Relaxed structures from a DFT study of the intrinsic stacking fault on (111) in a random zinc-blende Al0.75In0.25As alloy

They can include metastable forms and reference structures, such as a clean host or a free molecule. Learned potentials proposed many of the starting structures, and made any amorphous part.

The alloy (54 Al, 72 As and 18 In atoms), relaxed in r2SCAN:
144
Lattice="12.2649 -7.0811 0 0 14.1623 0 2.0442 1.1802 20.0522" pbc="T T T"
In 8.141 -2.356 0.426
Al 2.067 1.124 0.364
Al 6.146 1.232 0.424
Al 10.256 1.262 0.438
In 0.082 4.716 0.381
Al 4.11 4.713 0.363
Al 8.162 4.719 0.435
Al 12.28 4.739 0.446
In 6.092 8.212 0.407
Al 10.224 8.168 0.405
Al 2.019 8.281 0.414
Al 4.037 11.824 0.443
As 2.051 1.043 2.813
As 4.105 4.858 2.832
As 6.276 1.13 2.882
As 10.263 1.331 2.888
As 8.134 4.735 2.914
As 12.251 4.735 2.925
As 10.085 8.164 2.867
As 2.035 8.291 2.902
As 4.069 11.777 2.933
As 8.091 -2.466 3.032
As 12.404 -2.31 2.977
As 6.089 8.24 3.03
Al 6.111 -1.2 3.709
In 4.116 2.382 3.716
Al 8.22 2.403 3.734
Al 10.183 5.864 3.749
Al 2.023 12.945 3.741
In 12.234 -4.785 3.792
In 10.225 -1.128 3.785
Al 12.294 2.403 3.758
Al 6.128 5.896 3.776
Al 2.108 5.969 3.772
Al 4.062 9.424 3.765
Al 8.133 9.361 3.779
As 6.137 -1.159 6.145
As 8.307 2.436 6.217
As 12.3 2.382 6.249
As 10.202 5.897 6.238
As 4.082 9.278 6.241
As 8.181 9.283 6.238
As 1.892 13.07 6.218
As 3.963 2.457 6.332
As 6.13 5.826 6.258
As 2.067 5.911 6.258
As 12.202 -4.696 6.426
As 10.344 -1.089 6.391
In 8.208 -2.406 7.145
Al 12.321 -2.321 7.128
Al 1.994 1.222 7.107
In 6.145 1.247 7.146
Al 10.271 1.244 7.131
Al 8.192 4.735 7.094
Al 12.208 4.719 7.063
Al 4.073 4.77 7.137
Al 2.017 8.233 7.093
Al 6.148 8.162 7.065
Al 10.199 8.205 7.128
In 4.03 11.78 7.054
As 12.126 4.657 9.544
As 6.258 8.161 9.539
As 12.283 -2.217 9.59
As 10.165 1.183 9.616
As 2.166 1.278 9.551
As 8.154 4.701 9.589
As 4.101 4.772 9.622
As 1.922 8.223 9.572
As 10.131 8.187 9.598
As 4.196 11.842 9.654
As 8.209 -2.39 9.776
As 6.164 1.182 9.778
Al 12.188 2.34 10.414
Al 4.141 2.428 10.447
Al 10.162 5.874 10.44
In 4.12 9.364 10.44
In 1.995 12.995 10.438
In 12.252 -4.683 10.466
Al 6.181 -1.187 10.493
Al 10.243 -1.153 10.454
Al 8.185 2.394 10.451
Al 2.059 5.921 10.457
Al 6.157 5.878 10.451
Al 8.174 9.399 10.478
As 6.111 -1.33 12.922
As 10.351 -1.254 12.923
As 12.131 2.305 12.883
As 4.11 2.511 12.908
As 8.164 2.491 12.905
As 2.076 5.914 12.939
As 6.155 5.917 12.946
As 10.204 5.94 12.927
As 4.193 9.329 13.048
As 8.192 9.401 12.957
As 1.9 13.056 13.033
As 12.275 -4.682 13.092
Al 12.308 -0.007 13.734
Al 10.192 3.6 13.727
Al 10.196 -3.563 13.787
In 8.202 0.002 13.763
In 4.088 0.052 13.846
Al 2.075 3.577 13.787
Al 6.148 3.595 13.78
Al 4.114 7.013 13.817
Al 8.173 7.072 13.794
Al 12.187 7.139 13.816
Al 6.168 10.549 13.82
In 2.021 10.573 13.809
As 12.394 0.067 16.19
As 2.21 3.472 16.243
As 10.116 3.649 16.176
As 10.065 -3.58 16.251
As 6.167 3.508 16.268
As 4.106 7.022 16.294
As 8.146 7.082 16.285
As 12.253 7.246 16.267
As 6.096 10.585 16.295
As 8.06 -0.064 16.374
As 2.15 10.588 16.412
As 4.094 -0.012 16.473
Al 8.086 -2.394 17.115
In 12.284 -2.412 17.054
Al 2.055 1.188 17.15
In 10.224 1.212 17.11
Al 4.17 4.683 17.104
Al 8.137 4.749 17.113
Al 6.103 8.24 17.09
Al 2.117 8.256 17.129
Al 10.173 8.264 17.099
Al 6.12 1.192 17.196
In 12.257 4.784 17.164
Al 4.13 11.793 17.198
As 8.025 -2.318 19.559
As 2.057 1.163 19.629
As 4.237 4.61 19.565
As 8.196 4.741 19.61
As 5.983 8.189 19.553
As 10.291 8.181 19.562
As 2.028 8.379 19.589
As 12.274 -2.504 19.664
As 6.179 1.185 19.671
As 10.262 1.333 19.721
As 4.079 11.812 19.677
As 12.269 4.779 19.779

The alloy (54 Al, 72 As and 18 In atoms), relaxed in r2SCAN:
144
Lattice="12.2649 -7.0811 0 0 14.1623 0 -2.0442 1.1802 20.0539" pbc="T T T"
In 8.132 -2.352 0.426
Al 4.054 -2.336 0.425
Al 2.07 1.134 0.36
Al 6.143 1.224 0.413
Al 10.244 1.258 0.444
In 0.074 4.729 0.365
Al 4.107 4.711 0.365
Al 8.154 4.711 0.441
In 6.098 8.213 0.409
Al 10.211 8.173 0.413
Al 2.02 8.28 0.41
Al 0.008 11.817 0.463
As 2.07 1.056 2.807
As 4.107 4.85 2.836
As 6.278 1.113 2.868
As 10.246 1.32 2.898
As 8.124 4.723 2.922
As 10.063 8.18 2.876
As 2.046 8.284 2.896
As -0.019 11.809 2.949
As 4.111 11.779 2.908
As 8.085 -2.457 3.032
As 0.135 4.79 2.958
As 6.101 8.248 3.034
In -0.029 2.31 3.738
In 4.144 2.376 3.732
Al 8.198 2.387 3.75
Al 10.161 5.876 3.745
Al 4.069 9.435 3.741
Al 0.028 9.451 3.749
Al 2.062 12.934 3.671
Al 6.126 -1.189 3.763
In 10.219 -1.14 3.806
Al 6.122 5.906 3.776
Al 2.109 5.958 3.771
Al 8.122 9.39 3.824
As 2.068 -1.167 6.113
As 6.248 -1.088 6.23
As 8.209 2.376 6.245
As 10.068 5.976 6.225
As 0.008 9.266 6.227
As 4.079 9.307 6.209
As 2.064 5.847 6.258
As 6.113 5.891 6.257
As 8.126 9.464 6.309
As 10.232 -1.176 6.422
As -0.118 2.439 6.351
As 4.216 2.442 6.356
In -0.04 11.772 7.03
Al 10.159 -5.86 7.097
In 4.142 -2.389 7.126
Al 8.184 -2.338 7.107
Al 6.196 1.211 7.128
Al 10.197 1.172 7.116
Al 8.118 4.711 7.072
Al 4.106 4.76 7.14
Al 2.07 8.175 7.077
Al 6.116 8.223 7.079
In 2.047 1.216 7.174
Al 0.013 4.76 7.151
As 10.327 -5.797 9.543
As 2.171 8.165 9.548
As 8.167 -2.225 9.573
As 6.088 1.162 9.616
As 10.104 1.159 9.591
As 4.066 4.709 9.623
As 8.034 4.653 9.551
As 0.027 4.766 9.634
As 6.043 8.195 9.561
As 0.109 11.847 9.637
As 2.069 1.172 9.8
As 4.124 11.778 9.759
Al 10.227 -1.165 10.431
Al 8.098 2.338 10.424
Al 4.102 2.385 10.444
Al 6.079 5.89 10.438
In 10.172 5.916 10.428
In 0.039 9.377 10.448
In 8.151 -4.683 10.466
Al 2.091 -1.195 10.495
Al 6.151 -1.162 10.471
Al 0.044 2.423 10.453
Al 2.069 5.884 10.471
Al 4.093 9.404 10.466
As 6.259 -1.257 12.934
As 10.246 -1.171 12.922
As 8.038 2.305 12.892
As 0.016 2.507 12.912
As 4.077 2.489 12.9
As 6.118 5.948 12.926
As 4.104 9.403 12.949
As 2.021 12.826 12.924
As 2.064 5.921 12.959
As 10.076 5.976 13.026
As 8.185 -4.683 13.091
As 0.102 9.331 13.054
Al 8.22 -0.009 13.733
Al 6.1 3.605 13.726
Al 10.248 -3.503 13.788
In -0.002 0.048 13.849
In 4.109 0.003 13.761
In 10.195 3.497 13.81
Al 2.058 3.593 13.775
Al 0.016 7.013 13.814
Al 4.086 7.077 13.795
Al 8.102 7.139 13.82
Al 2.081 10.545 13.824
Al 6.107 10.595 13.789
As 10.387 -3.61 16.246
As 8.31 0.066 16.188
As 6.029 3.653 16.176
As 2.081 3.509 16.263
As 0.016 7.026 16.293
As 4.061 7.083 16.285
As 8.17 7.245 16.272
As 2.01 10.584 16.299
As 5.982 10.577 16.251
As 3.973 -0.065 16.37
As 10.329 3.512 16.413
As 0.005 14.15 16.477
In 8.196 -2.412 17.057
In 6.138 1.212 17.1
Al 10.292 1.179 17.128
Al 0.082 4.686 17.099
Al 4.049 4.749 17.113
Al 2.017 8.239 17.092
Al 6.088 8.26 17.103
Al 4.004 11.765 17.106
Al 10.233 -5.893 17.163
Al 2.034 1.194 17.189
In 8.17 4.783 17.172
Al 0.043 11.794 17.207
As 3.942 11.838 19.545
As 10.198 1.31 19.586
As 0.142 4.618 19.559
As 4.102 4.737 19.611
As 1.897 8.189 19.557
As 6.2 8.174 19.566
As 10.228 8.245 19.648
As 8.177 -2.501 19.666
As 2.086 1.187 19.66
As 6.169 1.331 19.71
As -0.01 11.816 19.689
As 8.174 4.776 19.788

The alloy (54 Al, 72 As and 18 In atoms), relaxed in r2SCAN:
144
Lattice="12.2649 -7.0811 0 0 14.1623 0 0 -2.3604 20.0539" pbc="T T T"
Al 4.046 -2.322 0.428
In 8.129 -2.346 0.414
Al 2.069 1.128 0.35
Al 6.141 1.225 0.414
Al 10.246 1.254 0.444
In 0.068 4.718 0.375
Al 4.106 4.704 0.365
Al 8.166 4.709 0.437
In 6.104 8.208 0.415
Al 10.221 8.166 0.409
Al 2.011 8.276 0.432
Al 0.014 11.824 0.448
As 2.062 1.051 2.794
As 4.103 4.835 2.835
As 10.082 -5.991 2.873
As 4.09 -2.349 2.913
As 6.269 1.116 2.871
As 10.241 1.319 2.897
As 8.143 4.725 2.916
As 12.251 4.751 2.928
As 2.026 8.287 2.926
As 8.075 -2.446 3.017
As 0.119 4.776 2.971
As 6.108 8.245 3.041
Al 2.04 -1.206 3.722
In 4.125 2.358 3.743
Al 8.191 2.389 3.742
Al -0.001 9.497 3.746
Al 4.073 9.463 3.696
Al 8.148 -4.764 3.788
In 12.247 -4.786 3.768
Al 6.122 -1.186 3.771
In 10.205 -1.14 3.813
Al 2.102 5.938 3.77
Al 6.129 5.888 3.751
Al 10.179 5.874 3.764
As 4.103 9.46 6.136
As 8.314 -4.647 6.246
As 1.932 -1.086 6.193
As 6.254 -1.097 6.244
As 8.162 2.358 6.234
As 12.121 2.444 6.224
As 2.065 5.733 6.245
As 6.127 5.741 6.214
As 10.163 5.928 6.263
As 10.256 -1.156 6.433
As 0.009 2.345 6.394
As 4.088 2.299 6.374
Al 12.223 4.784 7.035
Al 10.24 -5.894 7.118
In 4.081 -2.292 7.129
Al 8.206 -2.338 7.134
Al 6.162 1.199 7.126
Al 10.164 1.207 7.107
Al 4.115 4.641 7.11
Al 0.001 4.69 7.141
Al 8.17 4.679 7.076
In 2 8.237 7.054
In 6.19 8.219 7.11
Al 2.033 1.186 7.153
As 0.118 11.921 9.494
As 10.215 -5.768 9.579
As 8.112 -2.383 9.62
As 12.162 -2.401 9.612
As 10.083 1.132 9.577
As 2.063 1.209 9.635
As 6.126 1.158 9.614
As 4.221 4.628 9.573
As 8.095 4.656 9.559
As 6.166 8.235 9.749
As 2.149 8.303 9.655
As 4.108 -2.358 9.764
Al 6.137 -1.158 10.449
Al 10.141 -1.206 10.409
Al 0.009 2.361 10.449
Al 8.123 2.354 10.448
In 12.222 2.402 10.425
Al 8.19 -4.707 10.468
Al 2.088 -1.124 10.452
Al 4.117 2.332 10.457
In 2.086 5.834 10.47
Al 6.146 5.866 10.472
In 10.208 5.933 10.458
Al 4.137 9.435 10.479
As 8.306 -4.802 12.932
As 10.081 -1.239 12.881
As 6.116 -1.056 12.903
As 2.061 -1.042 12.911
As 0.029 2.365 12.934
As 8.157 2.409 12.933
As 4.07 9.288 12.912
As 4.108 2.376 12.951
As 12.123 2.441 13.023
As 6.153 5.863 12.954
As 2.148 5.791 13.07
As 10.233 5.934 13.085
Al 10.265 -3.55 13.733
Al 8.143 0.062 13.721
In 6.157 -3.542 13.762
Al 0.03 0.031 13.788
In 12.235 -0.042 13.805
Al 4.1 0.052 13.775
Al 2.065 3.469 13.819
Al 6.125 3.536 13.799
Al 10.145 3.598 13.819
Al 4.13 7.009 13.824
Al 8.156 7.053 13.79
In 2.048 10.664 13.85
As 10.352 -3.471 16.189
As 0.165 -0.067 16.244
As 8.071 0.117 16.17
As 4.122 -0.026 16.263
As 2.061 3.487 16.298
As 6.099 3.547 16.291
As 10.211 3.706 16.269
As 4.054 7.047 16.301
As 8.025 7.04 16.253
As 6.017 -3.604 16.37
As 0.106 7.054 16.41
As 2.05 10.608 16.476
In 10.24 -5.951 17.057
In 8.18 -2.323 17.097
Al 2.123 1.147 17.102
Al 6.092 1.211 17.113
Al 0.071 4.721 17.13
Al 4.058 4.702 17.104
Al 8.131 4.722 17.102
Al 6.045 8.227 17.114
Al 4.077 -2.343 17.182
In 10.213 1.243 17.169
Al 2.087 8.252 17.209
Al 0.012 11.811 17.151
As 12.243 -2.24 19.591
As 2.183 1.074 19.561
As 6.15 1.197 19.612
As 3.938 4.648 19.572
As 8.25 4.631 19.565
As 5.979 8.297 19.555
As 0.011 11.786 19.63
As 10.217 -6.047 19.667
As 4.132 -2.349 19.65
As 8.212 -2.204 19.706
As 2.037 8.27 19.692
As 10.227 1.231 19.784

The alloy (54 Al, 72 As and 18 In atoms), relaxed in r2SCAN:
144
Lattice="12.2649 -7.0811 0 0 14.1623 0 -2.0442 1.1802 20.0534" pbc="T T T"
In 8.135 -2.358 0.42
Al 4.047 -2.334 0.437
Al 2.072 1.131 0.352
Al 6.139 1.227 0.409
Al 10.238 1.251 0.444
In 0.077 4.722 0.392
Al 4.108 4.718 0.362
In 6.107 8.21 0.409
Al 10.229 8.159 0.411
Al 2.014 8.279 0.409
Al 8.162 4.711 0.459
Al 0.014 11.814 0.451
As 2.062 1.053 2.797
As 4.102 4.865 2.83
As 6.255 1.123 2.864
As 10.225 1.315 2.896
As 8.135 4.728 2.946
As 10.096 8.154 2.873
As 2.027 8.291 2.894
As -0.012 11.805 2.932
As 4.087 11.786 2.927
As 8.077 -2.463 3.027
As 0.127 4.785 2.989
As 6.115 8.248 3.035
Al 6.116 -1.186 3.735
In 4.118 2.39 3.717
Al 8.176 2.385 3.748
Al 4.069 9.426 3.71
Al 0.002 9.46 3.737
Al 2.037 12.946 3.699
In 10.199 -1.141 3.805
In -0.019 2.3 3.766
Al 6.123 5.906 3.773
Al 10.196 5.856 3.769
Al 2.105 5.973 3.769
Al 8.163 9.375 3.787
As 1.947 -1.099 6.148
As 8.343 -4.811 6.241
As 6.229 -1.095 6.18
As 8.133 2.36 6.234
As 2.049 5.922 6.249
As 6.127 5.897 6.247
As -0.146 9.341 6.203
As 4.084 9.305 6.152
As 4.086 2.537 6.331
As 10.225 5.87 6.26
As 10.214 -1.197 6.417
As 0.034 2.37 6.387
Al 10.162 3.507 7.042
Al 8.175 7.034 7.04
In 1.999 10.601 7.044
In 6.175 -3.564 7.056
Al 10.266 -3.553 7.139
Al -0.024 0.013 7.098
Al 8.198 0.034 7.125
In 4.084 0.054 7.15
Al 2.041 3.609 7.131
Al 6.154 3.585 7.114
Al 0.005 7.039 7.095
Al 4.088 7.038 7.104
As 10.107 3.44 9.511
As 8.027 7.047 9.491
As 10.323 -3.507 9.6
As 8.173 -0.022 9.613
As 0.117 0.06 9.572
As 2.087 3.574 9.606
As 6.119 3.553 9.599
As 0.038 6.934 9.562
As 4.065 7.098 9.603
As 6.013 -3.457 9.676
As 2.144 10.687 9.653
As 4.114 0.038 9.783
Al 10.239 -1.185 10.43
Al 8.11 2.326 10.418
Al 0.071 2.401 10.416
Al 4.092 2.411 10.435
Al 6.078 5.898 10.43
In 10.197 5.908 10.392
In 0.016 9.393 10.442
In 8.162 -4.697 10.487
Al 2.073 -1.166 10.458
Al 6.151 -1.156 10.497
Al 2.072 5.888 10.466
Al 4.081 9.431 10.485
As 10.251 -1.173 12.927
As 8.035 2.299 12.894
As 0.039 2.497 12.891
As 4.065 2.499 12.901
As 6.115 5.953 12.925
As 2.013 12.836 12.901
As 6.262 -1.263 12.963
As 2.063 5.926 12.963
As 10.088 5.973 13.001
As 4.103 9.413 12.97
As 8.196 -4.691 13.112
As 0.088 9.341 13.054
Al 8.224 -0.011 13.745
Al 6.096 3.607 13.72
Al 10.267 -3.511 13.776
In 4.102 0.007 13.757
In 10.185 3.502 13.819
Al 2.057 3.6 13.785
Al 0.015 7.021 13.813
Al 4.084 7.082 13.8
Al 8.111 7.128 13.813
Al 2.07 10.558 13.816
Al 6.114 10.589 13.808
In 0 0.048 13.851
As 10.394 -3.61 16.238
As 8.31 0.064 16.199
As 6.024 3.653 16.172
As 2.078 3.514 16.272
As 0.016 7.031 16.294
As 4.06 7.086 16.29
As 8.171 7.237 16.266
As 2.006 10.591 16.292
As 5.985 10.576 16.268
As 3.967 -0.065 16.367
As 10.322 3.513 16.421
As 0.004 14.149 16.474
In 8.205 -2.416 17.063
In 6.133 1.211 17.098
Al 10.291 1.178 17.134
Al 0.08 4.691 17.105
Al 4.05 4.753 17.117
Al 2.016 8.246 17.091
Al 6.092 8.255 17.106
Al 3.999 11.766 17.111
Al 10.233 -5.893 17.151
Al 2.031 1.195 17.188
In 8.162 4.781 17.178
Al 0.042 11.794 17.204
As 10.196 1.3 19.593
As 0.143 4.619 19.565
As 4.108 4.742 19.616
As 1.9 8.195 19.556
As 6.211 8.167 19.57
As 10.238 8.239 19.632
As 3.937 11.838 19.552
As 8.187 -2.51 19.675
As 2.088 1.184 19.658
As 6.164 1.327 19.707
As -0.006 11.813 19.684
As 8.176 4.771 19.793

The alloy (54 Al, 72 As and 18 In atoms), relaxed in r2SCAN:
144
Lattice="12.2649 -7.0811 0 0 14.1623 0 0 -2.3604 20.0531" pbc="T T T"
In 8.131 -2.354 0.42
Al 4.045 -2.332 0.433
Al 2.069 1.133 0.352
Al 6.139 1.228 0.405
Al 10.237 1.253 0.448
In 0.074 4.725 0.396
Al 4.106 4.724 0.367
In 6.102 8.213 0.416
Al 10.227 8.162 0.403
Al 2.013 8.28 0.418
Al 0.011 11.816 0.448
Al 8.163 4.714 0.451
As 2.06 1.053 2.797
As 4.104 4.872 2.838
As 10.092 -6.009 2.864
As 4.087 -2.374 2.922
As 6.259 1.114 2.859
As 10.229 1.308 2.902
As 8.14 4.724 2.935
As 12.249 4.723 2.928
As 2.031 8.288 2.908
As 8.076 -2.468 3.024
As 0.128 4.782 2.995
As 6.111 8.246 3.042
Al 2.033 -1.219 3.692
Al 6.117 -1.194 3.737
In 4.125 2.391 3.698
Al 8.176 2.383 3.74
Al 4.071 9.438 3.72
Al 0.004 9.463 3.74
Al 8.16 -4.791 3.783
In 12.238 -4.785 3.765
In 10.196 -1.151 3.812
Al 6.137 5.902 3.774
Al 10.193 5.86 3.762
Al 2.102 5.97 3.79
As 1.939 -1.097 6.138
As 8.34 -4.814 6.235
As 6.228 -1.106 6.184
As 12.118 2.276 6.207
As 8.128 2.365 6.224
As 6.154 5.895 6.249
As 4.089 9.332 6.166
As 4.094 2.546 6.308
As 2.041 5.918 6.278
As 10.217 5.883 6.252
As 10.199 -1.209 6.425
As 0.015 2.367 6.386
Al 10.15 3.527 7.022
Al 12.234 -7.073 7.095
In 6.196 -3.567 7.103
Al 8.189 0.045 7.12
Al 12.243 -0.03 7.09
In 4.079 0.064 7.111
Al 2.037 3.576 7.118
Al 6.154 3.584 7.122
Al 4.112 7.044 7.059
Al 8.186 7.048 7.076
In 1.996 10.617 7.071
Al 10.249 -3.567 7.163
As 12.171 -0.087 9.55
As 10.07 3.504 9.48
As 4.197 7.147 9.525
As 8.066 7.156 9.548
As 10.227 -3.578 9.639
As 0.112 0.023 9.567
As 8.142 0.018 9.605
As 2.07 3.397 9.578
As 6.112 3.559 9.615
As 6.171 -3.503 9.748
As 4.13 0.015 9.73
As 2.165 10.701 9.691
Al 10.152 -1.211 10.407
Al 0.02 2.337 10.44
Al 8.122 2.363 10.438
In 12.231 2.378 10.422
In 2.093 5.864 10.435
Al 6.131 5.909 10.433
Al 4.142 9.436 10.434
Al 8.194 -4.724 10.462
Al 2.098 -1.129 10.478
Al 6.149 -1.149 10.472
Al 4.113 2.358 10.479
In 10.2 5.932 10.454
As 8.306 -4.819 12.934
As 10.077 -1.245 12.887
As 6.115 -1.058 12.93
As 2.071 -1.038 12.938
As 0.034 2.361 12.934
As 8.16 2.409 12.931
As 6.15 5.882 12.93
As 4.067 9.28 12.882
As 4.11 2.39 12.973
As 12.123 2.43 13.025
As 2.147 5.804 13.047
As 10.235 5.932 13.087
Al 10.264 -3.56 13.729
Al 8.145 0.063 13.729
In 6.153 -3.556 13.758
Al 0.031 0.029 13.796
In 12.232 -0.049 13.812
Al 4.105 0.062 13.795
Al 2.062 3.483 13.815
Al 6.131 3.553 13.789
Al 10.149 3.594 13.818
Al 4.127 7.014 13.815
Al 8.156 7.045 13.796
In 2.051 10.655 13.845
As 10.35 -3.478 16.187
As 8.071 0.115 16.178
As 0.165 -0.068 16.252
As 4.123 -0.024 16.28
As 2.058 3.491 16.295
As 6.104 3.551 16.283
As 10.213 3.702 16.269
As 4.054 7.047 16.291
As 8.027 7.035 16.259
As 6.013 -3.611 16.367
As 0.104 7.047 16.416
As 2.053 10.603 16.47
In 10.241 -5.953 17.066
In 8.178 -2.33 17.094
Al 2.122 1.152 17.107
Al 6.094 1.218 17.117
Al 0.066 4.716 17.135
Al 4.06 4.705 17.092
Al 8.133 4.718 17.107
Al 6.045 8.223 17.112
Al 4.076 -2.348 17.185
In 10.212 1.242 17.174
Al 2.087 8.249 17.203
Al 0.015 11.806 17.15
As 12.238 -2.239 19.595
As 2.186 1.084 19.569
As 6.149 1.207 19.617
As 8.249 4.633 19.569
As 3.941 4.659 19.558
As 5.979 8.298 19.552
As 0.016 11.781 19.629
As 10.227 -6.044 19.675
As 4.129 -2.354 19.655
As 8.208 -2.211 19.704
As 2.035 8.272 19.684
As 10.22 1.231 19.789

The alloy (54 Al, 72 As and 18 In atoms), relaxed in r2SCAN:
144
Lattice="12.2649 -7.0811 0 0 14.1623 0 2.0442 1.1802 20.0519" pbc="T T T"
In 8.135 -2.358 0.428
Al 2.068 1.129 0.363
Al 6.14 1.229 0.413
Al 10.234 1.25 0.438
In 0.071 4.719 0.391
Al 4.106 4.723 0.368
Al 8.158 4.711 0.444
Al 12.277 4.732 0.448
In 6.098 8.213 0.413
Al 10.23 8.158 0.402
Al 2.011 8.281 0.412
Al 4.045 11.828 0.445
As 2.061 1.052 2.811
As 4.107 4.879 2.838
As 6.265 1.125 2.868
As 10.225 1.311 2.889
As 8.133 4.721 2.927
As 12.254 4.725 2.929
As 10.107 8.151 2.862
As 2.029 8.297 2.899
As 4.09 11.788 2.939
As 8.089 -2.467 3.034
As 12.392 -2.299 2.989
As 6.111 8.252 3.038
Al 6.128 -1.186 3.734
In 4.125 2.398 3.701
Al 12.26 2.38 3.727
Al 10.184 5.849 3.745
Al 4.068 9.432 3.734
Al 2.036 12.943 3.714
In 12.245 -4.778 3.784
In 10.208 -1.138 3.818
Al 8.188 2.388 3.754
Al 6.141 5.912 3.774
Al 2.098 5.978 3.77
Al 8.17 9.361 3.771
As 6.246 -1.092 6.176
As 12.095 2.261 6.187
As 8.152 2.37 6.246
As 2.031 5.931 6.249
As 10.198 5.86 6.227
As 4.08 9.311 6.185
As 8.354 9.324 6.217
As 1.934 13.058 6.168
As 4.094 2.556 6.311
As 6.16 5.904 6.25
As 12.287 -4.704 6.412
As 10.221 -1.191 6.434
In 6.21 10.592 7.03
Al 10.234 -3.552 7.143
Al 8.208 0.047 7.14
Al 12.265 -0.016 7.124
In 4.092 0.069 7.103
Al 10.174 3.529 7.075
Al 2.047 3.614 7.12
Al 6.168 3.591 7.105
Al 4.101 7.01 7.071
Al 8.197 7.036 7.101
Al 12.189 7.081 7.061
In 1.963 10.585 7.057
As 4.119 6.922 9.543
As 12.11 7.032 9.51
As 10.094 -3.47 9.598
As 8.198 0.045 9.635
As 12.288 -0.023 9.611
As 10.197 3.541 9.571
As 2.15 3.594 9.586
As 6.187 3.562 9.584
As 8.15 7.089 9.6
As 6.231 10.684 9.647
As 4.198 0.074 9.72
As 1.933 10.527 9.67
Al 10.229 -1.158 10.424
Al 12.176 2.315 10.44
Al 4.162 2.433 10.436
Al 8.181 2.391 10.412
Al 2.069 5.898 10.449
Al 6.158 5.876 10.448
Al 10.155 5.883 10.432
In 12.246 -4.69 10.46
Al 6.193 -1.163 10.452
In 4.129 9.369 10.462
Al 8.172 9.429 10.47
In 2.003 13.006 10.468
As 6.122 -1.329 12.895
As 10.342 -1.266 12.906
As 12.106 2.293 12.912
As 4.124 2.516 12.905
As 8.148 2.485 12.882
As 2.075 5.914 12.939
As 6.151 5.922 12.95
As 10.202 5.944 12.926
As 8.198 9.409 12.956
As 12.283 -4.686 13.092
As 4.19 9.334 13.071
As 1.907 13.06 13.064
Al 12.297 -0.021 13.735
Al 10.17 3.6 13.724
Al 10.203 -3.566 13.788
In 8.203 0.002 13.758
In 4.108 0.055 13.845
Al 2.083 3.575 13.783
Al 6.151 3.601 13.783
Al 4.11 7.015 13.823
Al 8.172 7.079 13.791
Al 12.187 7.138 13.825
In 2.007 10.569 13.818
Al 6.174 10.557 13.817
As 12.393 0.059 16.191
As 2.215 3.471 16.242
As 10.107 3.653 16.174
As 10.072 -3.58 16.253
As 6.169 3.513 16.271
As 4.105 7.025 16.301
As 8.146 7.088 16.283
As 12.252 7.247 16.274
As 6.1 10.592 16.293
As 8.06 -0.064 16.367
As 2.148 10.588 16.421
As 4.101 -0.012 16.471
Al 8.091 -2.393 17.112
In 12.289 -2.417 17.063
Al 2.061 1.186 17.148
In 10.224 1.211 17.098
Al 4.17 4.687 17.109
Al 8.135 4.756 17.118
Al 6.104 8.246 17.09
Al 2.111 8.254 17.133
Al 10.173 8.264 17.105
Al 6.124 1.195 17.192
In 12.252 4.782 17.168
Al 4.132 11.794 17.201
As 8.024 -2.321 19.555
As 2.061 1.156 19.627
As 4.23 4.617 19.571
As 8.188 4.743 19.614
As 5.982 8.197 19.555
As 10.29 8.173 19.568
As 2.016 8.378 19.593
As 12.27 -2.51 19.671
As 6.174 1.185 19.665
As 10.248 1.325 19.706
As 4.081 11.814 19.682
As 12.262 4.771 19.784
